Relaxed crystal structures

SrTaCu2As3 (P-4m2), relaxed in r2SCAN:
{"group": "P-4m2", "cell": {"a": 3.906, "c": 9.367}, "sites": [["Sr", "1a", 0, 0, 0], ["Ta", "1c", 0.5, 0.5, 0.5], ["Cu", "2g", 0, 0.5, 0.3189], ["As", "1d", 0, 0, 0.5], ["As", "2f", 0.5, 0.5, 0.1917]]}

SrTaCu2As3 (R3m), relaxed in r2SCAN:
{"group": "R3m", "cell": {"a": 3.944, "c": 30.533}, "sites": [["As", "3a", 0, 0, 0], ["As", "3a", 0, 0, 0.4361], ["As", "3a", 0, 0, 0.1978], ["Ta", "3a", 0, 0, 0.8174], ["Sr", "3a", 0, 0, 0.5998], ["Cu", "3a", 0, 0, 0.353], ["Cu", "3a", 0, 0, 0.0794]]}

SrTaCu2As3 (C2/m), relaxed in r2SCAN:
{"group": "C2/m", "cell": {"a": 14.466, "b": 4.033, "c": 11.476, "beta": 108.99}, "sites": [["Ta", "4i", 0.2645, 0, 0.7592], ["As", "4i", 0.6524, 0, 0.7129], ["As", "4i", 0.3741, 0, 0.9727], ["As", "4i", 0.3662, 0, 0.6246], ["Cu", "4i", 0.7629, 0, 0.9331], ["Cu", "4i", 0.7614, 0, 0.5823], ["Sr", "4i", 0.0103, 0, 0.8074]]}

SrTaCu2As3 (Pnma), relaxed in r2SCAN:
{"group": "Pnma", "cell": {"a": 7.464, "b": 4.147, "c": 20.272}, "sites": [["Sr", "4c", -0.008, 0.25, 0.0909], ["As", "4c", 0.2712, 0.75, 0.0301], ["As", "4c", 0.2963, 0.25, 0.2045], ["As", "4c", 0.7209, 0.75, 0.1394], ["Ta", "4c", 0.3953, 0.75, 0.1431], ["Cu", "4c", 0.6064, 0.75, 0.0244], ["Cu", "4c", 0.6228, 0.25, 0.1917]]}

SrTaCu2As3 (P42/mnm), relaxed in r2SCAN:
{"group": "P4_2/mnm", "cell": {"a": 12.283, "c": 4.017}, "sites": [["Sr", "4f", 0.3702, 0.3702, 0], ["As", "4f", 0.099, 0.099, 0], ["Ta", "4g", 0.6912, 0.3088, 0], ["As", "8i", 0.8839, 0.3485, 0], ["Cu", "8i", 0.3004, 0.0713, 0]]}

SrTaCu2As3 (Cmce), relaxed in r2SCAN:
{"group": "Cmce", "cell": {"a": 13.422, "b": 16.69, "c": 5.63}, "sites": [["Sr", "8f", 0, 0.1604, 0.5224], ["Ta", "8e", 0.25, 0.0836, 0.25], ["Cu", "8e", 0.25, 0.9109, 0.25], ["Cu", "8e", 0.25, 0.2526, 0.25], ["As", "8d", 0.3626, 0, 0], ["As", "16g", 0.1363, 0.1674, 0.0131]]}

SrTaCu2As3 (P21/c), relaxed in r2SCAN:
{"group": "P2_1/c", "cell": {"a": 7.285, "b": 5.664, "c": 16.714, "beta": 113.15}, "sites": [["Sr", "4e", 0.0122, 0.0017, 0.353], ["Ta", "4e", 0.4953, 0.742, 0.3304], ["Cu", "4e", 0.4931, 0.7376, 0.5001], ["Cu", "4e", 0.4957, 0.2438, 0.3373], ["As", "4e", 0.2668, 0.5044, 0.7091], ["As", "4e", 0.2687, 0.501, 0.3749], ["As", "4e", 0.2896, 0.0162, 0.548]]}

SrTaCu2As3 (P2221), relaxed in r2SCAN:
{"group": "P222_1", "cell": {"a": 9.147, "b": 5.769, "c": 5.659}, "sites": [["Sr", "2c", 0, 0.2517, 0.25], ["Ta", "2a", 0.3484, 0, 0], ["Cu", "2a", 0.654, 0, 0], ["Cu", "2b", 0.3369, 0.5, 0], ["As", "2d", 0.5, 0.2694, 0.25], ["As", "4e", 0.1933, 0.7527, 0.251]]}

SrTaCu2As3 (C2), relaxed in r2SCAN:
{"group": "C2", "cell": {"a": 16.873, "b": 5.635, "c": 7.285, "beta": 113.61}, "sites": [["Sr", "4c", 0.3533, 0, 0.0128], ["Ta", "4c", 0.3308, 0.7383, 0.4967], ["Cu", "4c", 0.3356, 0.2395, 0.4968], ["Cu", "2b", 0, 0.232, 0.5], ["Cu", "2b", 0, 0.7522, 0.5], ["As", "4c", 0.2089, 0.9912, 0.266], ["As", "4c", 0.3749, 0.4936, 0.2728], ["As", "4c", 0.5482, 0.9839, 0.2886]]}

SrTaCu2As3 (Pnna), relaxed in r2SCAN:
{"group": "Pnna", "cell": {"a": 18.318, "b": 5.663, "c": 5.771}, "sites": [["Sr", "4a", 0, 0, 0], ["Ta", "4d", 0.1749, 0.25, 0.25], ["Cu", "4d", 0.3278, 0.25, 0.25], ["Cu", "4d", 0.6692, 0.25, 0.25], ["As", "4c", 0.25, 0, 0.9803], ["As", "8e", 0.0969, 0.499, 0.0022]]}

BaTaCu2As3 (P2221), relaxed in r2SCAN:
{"group": "P222_1", "cell": {"a": 9.395, "b": 5.831, "c": 5.729}, "sites": [["Ba", "2c", 0, 0.2545, 0.25], ["Ta", "2a", 0.3555, 0, 0], ["Cu", "2a", 0.6516, 0, 0], ["Cu", "2b", 0.3425, 0.5, 0], ["As", "2d", 0.5, 0.2686, 0.25], ["As", "4e", 0.2038, 0.756, 0.2467]]}

BaTaCu2As3 (C2), relaxed in r2SCAN:
{"group": "C2", "cell": {"a": 17.072, "b": 5.67, "c": 7.542, "beta": 112.63}, "sites": [["Ba", "4c", 0.3548, 0, 0.0141], ["Ta", "4c", 0.3312, 0.7386, 0.4975], ["Cu", "4c", 0.3345, 0.2403, 0.4959], ["Cu", "2b", 0, 0.2341, 0.5], ["Cu", "2b", 0, 0.7548, 0.5], ["As", "4c", 0.2118, 0.9914, 0.2779], ["As", "4c", 0.3776, 0.4948, 0.2855], ["As", "4c", 0.5512, 0.9862, 0.301]]}

CaTaCu2As3 (P2221), relaxed in r2SCAN:
{"group": "P222_1", "cell": {"a": 8.936, "b": 5.705, "c": 5.583}, "sites": [["Ca", "2c", 0, 0.248, 0.25], ["Ta", "2a", 0.3426, 0, 0], ["Cu", "2a", 0.6553, 0, 0], ["Cu", "2b", 0.3298, 0.5, 0], ["As", "2d", 0.5, 0.2724, 0.25], ["As", "4e", 0.1833, 0.7511, 0.2565]]}

CaTaCu2As3 (C2), relaxed in r2SCAN:
{"group": "C2", "cell": {"a": 16.812, "b": 5.566, "c": 7.315, "beta": 118.32}, "sites": [["Ca", "4c", 0.3494, 0, -0.0005], ["Ta", "4c", 0.3303, 0.7401, 0.4938], ["Cu", "4c", 0.3317, 0.24, 0.4808], ["Cu", "2b", 0, 0.2384, 0.5], ["Cu", "2b", 0, 0.7565, 0.5], ["As", "4c", 0.1947, 0.9849, 0.2563], ["As", "4c", 0.3655, 0.4991, 0.2557], ["As", "4c", 0.542, 0.9916, 0.2819]]}

SrTaCu2As3 (C2), relaxed in r2SCAN+rVV10:
{"group": "C2", "cell": {"a": 16.767, "b": 5.609, "c": 7.226, "beta": 113.69}, "sites": [["Sr", "4c", 0.352, 0, 0.0125], ["Ta", "4c", 0.3306, 0.7393, 0.4967], ["Cu", "4c", 0.3358, 0.2404, 0.4963], ["Cu", "2b", 0, 0.2338, 0.5], ["Cu", "2b", 0, 0.7519, 0.5], ["As", "4c", 0.2081, 0.9922, 0.2625], ["As", "4c", 0.375, 0.4942, 0.2706], ["As", "4c", 0.5477, 0.9852, 0.2859]]}

SrTaCu2As3 (P2221), relaxed in r2SCAN+rVV10:
{"group": "P222_1", "cell": {"a": 9.082, "b": 5.741, "c": 5.633}, "sites": [["Sr", "2c", 0, 0.2522, 0.25], ["Ta", "2a", 0.3484, 0, 0], ["Cu", "2a", 0.6541, 0, 0], ["Cu", "2b", 0.336, 0.5, 0], ["As", "2d", 0.5, 0.2722, 0.25], ["As", "4e", 0.1923, 0.752, 0.253]]}

SrTaCu2As3 (P1), relaxed in r2SCAN:
{"group": "P1", "cell": {"a": 8.917, "b": 5.62, "c": 7.18, "alpha": 91.06, "beta": 111.58, "gamma": 71.43}, "sites": [["Sr", "1a", 0.644, 0.678, 0], ["Sr", "1a", 0.015, 0.9711, -0.0188], ["Ta", "1a", 0.651, 0.4122, 0.4882], ["Ta", "1a", 0.322, 0.0909, 0.4904], ["Cu", "1a", 0.6626, 0.9103, 0.4951], ["Cu", "1a", 0.3143, 0.5917, 0.4909], ["Cu", "1a", -0.0135, 0.2535, 0.4898], ["Cu", "1a", -0.0083, 0.7419, 0.499], ["As", "1a", 0.414, 0.7828, 0.2644], ["As", "1a", 0.5647, 0.2167, 0.726], ["As", "1a", 0.7517, 0.1148, 0.2686], ["As", "1a", 0.2296, 0.8935, 0.7107], ["As", "1a", 0.0814, 0.4471, 0.2671], ["As", "1a", 0.8888, 0.5433, 0.7178]]}

SrTaCu2As3 (Pnma), relaxed in r2SCAN:
{"group": "Pnma", "cell": {"a": 12.317, "b": 3.838, "c": 11.398}, "sites": [["Sr", "4c", 0.1659, 0.25, 0.0597], ["Ta", "4c", 0.49, 0.25, 0.1495], ["Cu", "4c", 0.1714, 0.25, 0.7577], ["Cu", "4c", 0.2134, 0.25, 0.3578], ["As", "4c", 0.1259, 0.25, 0.5489], ["As", "4c", 0.375, 0.25, 0.7663], ["As", "4c", 0.4115, 0.25, 0.3538]]}

BaTaCu2As3 (Pnma), relaxed in r2SCAN:
{"group": "Pnma", "cell": {"a": 12.39, "b": 3.9, "c": 11.759}, "sites": [["Ba", "4c", 0.1626, 0.25, 0.0595], ["Ta", "4c", 0.4891, 0.25, 0.1455], ["Cu", "4c", 0.1746, 0.25, 0.7522], ["Cu", "4c", 0.2098, 0.25, 0.3575], ["As", "4c", 0.1242, 0.25, 0.5484], ["As", "4c", 0.3772, 0.25, 0.774], ["As", "4c", 0.4064, 0.25, 0.3417]]}

SrTaCu2As3 (Pnma), relaxed in r2SCAN+rVV10:
{"group": "Pnma", "cell": {"a": 12.266, "b": 3.819, "c": 11.338}, "sites": [["Sr", "4c", 0.1658, 0.25, 0.0594], ["Ta", "4c", 0.4906, 0.25, 0.1482], ["Cu", "4c", 0.1705, 0.25, 0.7574], ["Cu", "4c", 0.2149, 0.25, 0.3572], ["As", "4c", 0.1268, 0.25, 0.5482], ["As", "4c", 0.3747, 0.25, 0.766], ["As", "4c", 0.4131, 0.25, 0.3543]]}
